Crystal record: Cu6Si2N (Fm-3m)

Cu6Si2N was derived from Mg6Si2N (Fm-3m; itself a constructed crystal) by replacing Mg by Cu.

r2SCAN: meta-GGA DFT (VASP), gave the structure
PBEsol: plane-wave DFT (VASP), relaxed for itself
PET-OMAD-S: machine-learned potential, relaxed for itself

Computing times, on virtual CPUs of a shared AMD EPYC server
Method | k-points | One run
r2SCAN (VASP) | 7×7×7 | not given
r2SCAN (GPAW) | 7×7×7 | 9.3 min on 8 CPUs
PBEsol (VASP) | 7×7×7 | not given
LAK (VASP) | 7×7×7 | not given
r2SCAN-L (VASP) | 7×7×7 | not given
HSE06 (VASP) | 6×6×6 | not given
PET-OMAD-S | n/a | under 1 s on 1 CPU
One run is the wall time to compute the 9-atom cell from scratch, at fixed geometry with those k-points, plus any analysis of its bands, orbitals and charges, which differs between methods. HSE06 (VASP) takes its exact exchange from every second k-point along each axis.

The density of states is a broadened average over interpolated bands, and can be 20% or more from the value at the Fermi level itself.

data_Cu6Si2N
_symmetry_space_group_name_H-M 'Fm-3m'
_symmetry_Int_Tables_number 225
_cell_length_a 7.517
_cell_length_b 7.517
_cell_length_c 7.517
_cell_angle_alpha 90
_cell_angle_beta 90
_cell_angle_gamma 90
loop_
_atom_site_label
_atom_site_fract_x
_atom_site_fract_y
_atom_site_fract_z
N1 0 0 0
Cu1 0 0 0.263
Si1 0.25 0.25 0.25

Property | r2SCAN | PBEsol | PET-OMAD-S
Formation energy (eV/atom) | 0.289 | 0.209 | 0.188
Volume per atom (Å³) | 11.80 | 11.63 | 11.57
Bulk modulus (GPa) | n/a | 156 | 150
Density of states at E_F (states/eV per atom) | 0.39 | 0.40 | n/a
Highest phonon at Γ (cm⁻¹) | n/a | 498 | 510

It has no band gap in r2SCAN. It has none in HSE06 either. With 9×9×9 k-points in place of 7×7×7, r2SCAN gives a density of states at E_F of 0.45 states/eV per atom.

At 0 K, PBEsol finds a vibration that is very soft or unstable. In r2SCAN it is unstable against its elements.